Relaxed structures: R-3c AlF3(0001) on P4/mmm Ca3BN3(110)

2 cells of AlF3(0001) on 1 of Ca3BN3(110), with [11-20] along [1-10]; the film is strained by +4.5% and −2.5% in the plane and −0.6% along its normal. The learned potential PET-MAD placed the film on the substrate, for up to three pairs of terminations. DFT then relaxed up to 6 Å on each side of the interface, with the rest of the substrate held and the rest of the film rigid, and the same atoms of each slab alone.

The interface (18 Al, 9 B, 27 Ca, 54 F and 27 N atoms), relaxed in r2SCAN+rVV10:
135
Lattice="5.0128 0 0 0 8.0988 0 0 0 56" pbc="T T F"
Ca 2.508 2.194 7.249
N 5.007 2.688 7.305
B 0 4.04 7.257
N 0.003 5.391 7.313
Ca 2.509 5.897 7.25
Ca 0.003 8.097 7.386
N 2.503 8.093 7.36
Ca 0 2.271 9.761
N 2.504 2.705 9.771
B 2.507 4.05 9.765
N 2.509 5.395 9.775
Ca 0.002 5.825 9.762
N 0 8.097 9.773
Ca 2.507 8.096 9.807
Ca 0 0 12.272
N 2.506 0 12.272
Ca 2.506 2.25 12.272
N 0 2.703 12.272
B 0 4.049 12.272
N 0 5.396 12.272
Ca 2.506 5.848 12.272
N 0 0 14.778
Ca 2.506 0 14.778
Ca 0 2.25 14.778
N 2.506 2.703 14.778
B 2.506 4.049 14.778
N 2.506 5.396 14.778
Ca 0 5.848 14.778
Ca 0 0 17.284
N 2.506 0 17.284
Ca 2.506 2.25 17.284
N 0 2.703 17.284
B 0 4.049 17.284
N 0 5.396 17.284
Ca 2.506 5.848 17.284
N 0 0 19.791
Ca 2.506 0 19.791
Ca 0 2.25 19.791
N 2.506 2.703 19.791
B 2.506 4.049 19.791
N 2.506 5.396 19.791
Ca 0 5.848 19.791
Ca 0 0 22.297
N 2.506 0 22.297
Ca 2.506 2.25 22.297
N 0 2.703 22.297
B 0 4.049 22.297
N 0 5.396 22.297
Ca 2.506 5.848 22.297
Ca 0.025 5.792 24.75
Ca 5.002 2.239 24.813
N 2.49 2.688 24.835
B 2.513 4.033 24.793
N 2.541 5.381 24.758
Ca 2.499 8.088 24.79
N 4.994 8.061 24.833
N 0.089 5.17 27.031
N 4.968 2.488 27.188
B 0.017 3.836 27.178
Ca 4.998 8.059 27.204
Ca 2.591 5.644 27.279
N 2.426 8.056 27.326
Ca 2.477 2.301 27.469
Al 2.534 7.873 29.099
F 3.983 6.902 29.229
F 2.629 4.112 29.356
F 1.718 6.31 29.609
F 0.947 0.523 29.678
F 3.397 1.165 29.837
F 0.251 2.937 30.207
Al 2.208 5.032 30.771
Al 4.906 1.418 30.882
F 3.681 5.524 31.619
F 1.149 6.029 31.849
F 4.427 7.91 31.757
F 1.908 3.752 31.909
F 1.358 1.327 31.955
F 3.824 2.161 32.1
Al 4.73 6.501 32.824
Al 2.297 2.409 32.999
F 0.109 5.085 33.885
F 3.258 6.757 33.852
F 0.785 7.494 33.913
F 0.767 2.678 33.957
F 3.226 3.505 34.04
F 2.747 1.063 34.051
Al 4.747 3.713 34.991
Al 2.24 7.762 34.991
F 1.209 0.745 36.017
F 4.246 2.365 36.026
F 1.212 3.982 36.032
F 3.715 4.795 36.017
F 1.739 6.415 36.026
F 3.719 8.031 36.032
Al 4.747 1.014 37.058
Al 2.241 5.063 37.058
F 3.275 1.283 38.101
F 0.764 2.096 38.085
F 2.741 3.711 38.091
F 0.768 5.332 38.101
F 3.27 6.146 38.085
F 0.234 7.761 38.091
Al 2.24 2.363 39.126
Al 4.747 6.413 39.126
F 1.739 1.016 40.161
F 3.719 2.632 40.167
F 1.209 3.445 40.152
F 4.246 5.065 40.161
F 1.212 6.681 40.167
F 3.715 7.494 40.152
Al 4.747 3.714 41.193
Al 2.241 7.763 41.193
F 3.248 3.953 42.179
F 0.743 4.79 42.203
F 2.734 6.386 42.191
F 3.28 0.69 42.291
F 0.21 2.343 42.284
F 0.795 8.031 42.286
Al 2.228 5.021 43.224
Al 4.757 0.945 43.323
F 1.775 3.614 44.212
F 3.694 5.253 44.217
F 1.255 6.101 44.285
F 3.791 2.072 44.371
F 4.314 7.654 44.383
F 1.166 1.267 44.453
Al 2.325 2.324 45.301
Al 4.772 6.109 45.337
F 0.17 4.759 46.217
F 2.777 0.815 46.298
F 3.296 6.426 46.441
F 0.666 7.294 46.471
F 2.219 3.146 46.719
Al 2.218 7.537 47.152
F 2.181 7.653 48.769

The strained slab of R-3c AlF3(0001) alone (18 Al and 54 F atoms), relaxed in r2SCAN+rVV10:
72
Lattice="5.0128 0 0 0 8.0988 0 0 0 34.56" pbc="T T F"
F 2.248 7.962 6.603
Al 2.196 8.006 8.221
F 2.523 4.073 8.796
F 0.641 0.132 8.899
F 3.27 0.968 8.998
F 2.632 6.538 8.999
F 0.219 2.652 9.18
Al 4.766 1.315 10.053
Al 2.308 5.068 10.079
F 1.128 6.139 10.9
F 3.761 5.391 11.007
F 4.306 7.876 11.021
F 1.252 1.322 11.111
F 3.696 2.188 11.18
F 1.745 3.833 11.226
Al 4.75 6.485 12.063
Al 2.222 2.411 12.166
F 0.186 5.089 13.116
F 3.276 6.728 13.108
F 0.804 7.489 13.098
F 2.72 1.045 13.198
F 0.733 2.628 13.185
F 3.24 3.473 13.216
Al 4.745 3.712 14.194
Al 2.239 7.762 14.194
F 1.208 0.744 15.219
F 4.244 2.365 15.228
F 1.211 3.981 15.235
F 3.714 4.794 15.219
F 1.738 6.414 15.228
F 3.717 8.03 15.235
Al 4.746 1.013 16.261
Al 2.24 5.063 16.261
F 3.273 1.282 17.304
F 0.762 2.095 17.287
F 2.739 3.71 17.294
F 0.767 5.331 17.304
F 3.269 6.145 17.287
F 0.233 7.76 17.294
Al 2.239 2.362 18.329
Al 4.745 6.412 18.329
F 1.738 1.015 19.363
F 3.717 2.631 19.369
F 1.208 3.444 19.354
F 4.244 5.064 19.363
F 1.211 6.681 19.369
F 3.714 7.493 19.354
Al 4.746 3.713 20.396
Al 2.24 7.762 20.396
F 3.246 3.953 21.382
F 0.742 4.789 21.406
F 2.733 6.385 21.394
F 3.279 0.689 21.494
F 0.208 2.342 21.487
F 0.794 8.03 21.488
Al 2.227 5.02 22.427
Al 4.756 0.944 22.526
F 1.774 3.613 23.414
F 3.692 5.252 23.42
F 1.253 6.101 23.487
F 3.79 2.071 23.574
F 4.312 7.653 23.586
F 1.164 1.266 23.655
Al 2.323 2.323 24.503
Al 4.77 6.108 24.54
F 0.169 4.758 25.42
F 2.775 0.814 25.5
F 3.294 6.425 25.644
F 0.665 7.293 25.674
F 2.217 3.145 25.922
Al 2.217 7.536 26.355
F 2.179 7.652 27.972

The interface (18 Al, 9 B, 27 Ca, 54 F and 27 N atoms), relaxed in r2SCAN+rVV10:
135
Lattice="5.0128 0 0 0 8.0988 0 0 0 53.76" pbc="T T F"
Ca 2.508 2.194 6.509
B 0 4.04 6.517
Ca 2.509 5.897 6.51
N 5.007 2.688 6.565
N 0.003 5.391 6.573
Ca 0.003 8.097 6.646
N 2.503 8.093 6.62
Ca 0 2.271 9.021
N 2.504 2.705 9.031
B 2.507 4.05 9.025
N 2.509 5.395 9.035
Ca 0.002 5.825 9.022
N 0 8.097 9.033
Ca 2.507 8.096 9.067
Ca 0 0 11.532
N 2.506 0 11.532
Ca 2.506 2.25 11.532
N 0 2.703 11.532
B 0 4.049 11.532
N 0 5.396 11.532
Ca 2.506 5.848 11.532
N 0 0 14.038
Ca 2.506 0 14.038
Ca 0 2.25 14.038
N 2.506 2.703 14.038
B 2.506 4.049 14.038
N 2.506 5.396 14.038
Ca 0 5.848 14.038
Ca 0 0 16.544
N 2.506 0 16.544
Ca 2.506 2.25 16.544
N 0 2.703 16.544
B 0 4.049 16.544
N 0 5.396 16.544
Ca 2.506 5.848 16.544
N 0 0 19.051
Ca 2.506 0 19.051
Ca 0 2.25 19.051
N 2.506 2.703 19.051
B 2.506 4.049 19.051
N 2.506 5.396 19.051
Ca 0 5.848 19.051
Ca 0 0 21.557
N 2.506 0 21.557
Ca 2.506 2.25 21.557
N 0 2.703 21.557
B 0 4.049 21.557
N 0 5.396 21.557
Ca 2.506 5.848 21.557
N 2.491 5.426 23.984
Ca 0.011 5.805 23.971
Ca 2.516 8.081 24.002
Ca 0.018 2.259 24.128
N 2.53 2.721 24.09
B 2.515 4.075 24.06
N 0 8.078 24.205
N 4.868 4.931 26.017
B 0.005 3.656 26.345
N 0.116 2.327 26.552
Ca 2.682 5.635 26.709
Ca 0.066 8.049 26.656
Ca 2.555 2.236 26.908
N 2.422 8.057 27.28
F 1.274 4.548 28.216
F 3.672 3.808 28.423
F 4.143 6.512 28.441
Al 2.852 7.699 29.015
Al 0.115 4.05 29.368
F 1.651 0.738 30.031
F 4.151 0.177 30.128
F 4.871 2.484 30.118
F 2.206 6.458 30.158
F 1.653 4.06 30.453
F 4.252 5.006 30.511
Al 0.275 1.108 31.183
Al 2.662 5.21 31.373
F 1.33 2.122 32.246
F 3.82 1.455 32.263
F 0.659 7.834 32.251
F 3.197 3.869 32.416
F 1.179 5.457 32.361
F 3.642 6.33 32.388
Al 2.735 2.44 33.352
Al 0.174 6.519 33.373
F 2.206 1.086 34.402
F 4.185 2.702 34.408
F 1.675 3.515 34.393
F 4.712 5.135 34.402
F 1.679 6.752 34.408
F 4.182 7.564 34.393
Al 0.201 3.784 35.434
Al 2.708 7.833 35.434
F 1.235 0.003 36.477
F 3.737 0.817 36.461
F 0.701 2.432 36.467
F 3.741 4.053 36.477
F 1.23 4.866 36.461
F 3.207 6.481 36.467
Al 0.201 1.084 37.502
Al 2.707 5.133 37.502
F 1.679 1.353 38.543
F 4.182 2.165 38.528
F 2.206 3.786 38.537
F 4.185 5.402 38.543
F 1.675 6.215 38.528
F 4.712 7.835 38.537
Al 2.708 2.434 39.569
Al 0.201 6.484 39.569
F 3.207 1.082 40.602
F 1.235 2.703 40.612
F 3.737 3.516 40.596
F 0.701 5.131 40.602
F 3.741 6.752 40.612
F 1.23 7.566 40.596
Al 0.203 3.751 41.649
Al 2.703 7.812 41.624
F 2.216 6.44 42.642
F 1.71 0.799 42.683
F 4.772 2.378 42.749
F 1.681 4.023 42.676
F 4.206 4.831 42.69
F 4.162 8.073 42.665
Al 0.231 0.917 43.73
Al 2.716 5.105 43.699
F 0.679 7.596 44.623
F 3.193 3.653 44.661
F 1.342 5.288 44.81
F 3.667 6.193 44.76
F 3.812 1.198 44.875
F 1.211 1.975 44.877
Al 2.737 2.318 45.638
Al 0.112 6.119 45.824
F 4.686 4.663 46.54
F 0.377 7.197 47.044
F 2.701 2.361 47.252

The strained slab of R-3c AlF3(0001) alone (18 Al and 54 F atoms), relaxed in r2SCAN+rVV10:
72
Lattice="5.0128 0 0 0 8.0988 0 0 0 33.6" pbc="T T F"
F 0.088 3.496 7.112
F 1.727 8.047 7.094
F 0.6 5.887 8.062
Al 1.19 7.521 8.539
Al 0.259 4.151 8.591
F 4.669 8.003 9.362
F 1.706 0.91 9.53
F 4.803 2.597 9.523
F 1.739 4.158 9.54
F 4.062 4.928 9.58
F 2.253 6.654 9.672
Al 0.252 1.22 10.548
Al 2.691 5.241 10.657
F 3.749 1.417 11.547
F 1.256 2.242 11.635
F 1.194 5.452 11.632
F 3.19 3.864 11.671
F 3.744 6.281 11.661
F 0.684 7.926 11.664
Al 2.734 2.459 12.662
Al 0.213 6.54 12.683
F 2.225 1.098 13.71
F 4.205 2.714 13.716
F 1.695 3.527 13.7
F 4.732 5.147 13.71
F 1.698 6.764 13.716
F 4.201 7.576 13.7
Al 0.221 3.796 14.742
Al 2.727 7.845 14.742
F 1.254 0.015 15.785
F 3.756 0.829 15.768
F 0.72 2.444 15.775
F 3.761 4.065 15.785
F 1.25 4.878 15.768
F 3.227 6.493 15.775
Al 0.22 1.096 16.81
Al 2.726 5.145 16.81
F 4.201 2.177 17.835
F 2.225 3.797 17.844
F 1.695 6.226 17.835
F 4.732 7.847 17.844
F 1.698 1.364 17.851
F 4.205 5.414 17.851
Al 2.727 2.446 18.877
Al 0.221 6.495 18.877
F 3.227 1.094 19.91
F 1.254 2.715 19.92
F 3.756 3.528 19.903
F 0.72 5.143 19.91
F 3.761 6.764 19.92
F 1.25 7.578 19.903
Al 2.723 7.824 20.932
Al 0.222 3.762 20.957
F 2.235 6.451 21.95
F 1.729 0.811 21.991
F 1.7 4.035 21.983
F 4.225 4.843 21.997
F 4.181 8.085 21.973
F 4.792 2.39 22.057
Al 0.251 0.929 23.038
Al 2.736 5.117 23.007
F 0.699 7.608 23.931
F 3.213 3.665 23.968
F 1.362 5.3 24.117
F 3.686 6.205 24.068
F 3.831 1.21 24.183
F 1.231 1.987 24.185
Al 2.756 2.33 24.946
Al 0.131 6.131 25.132
F 4.706 4.674 25.848
F 0.397 7.209 26.352
F 2.72 2.373 26.559
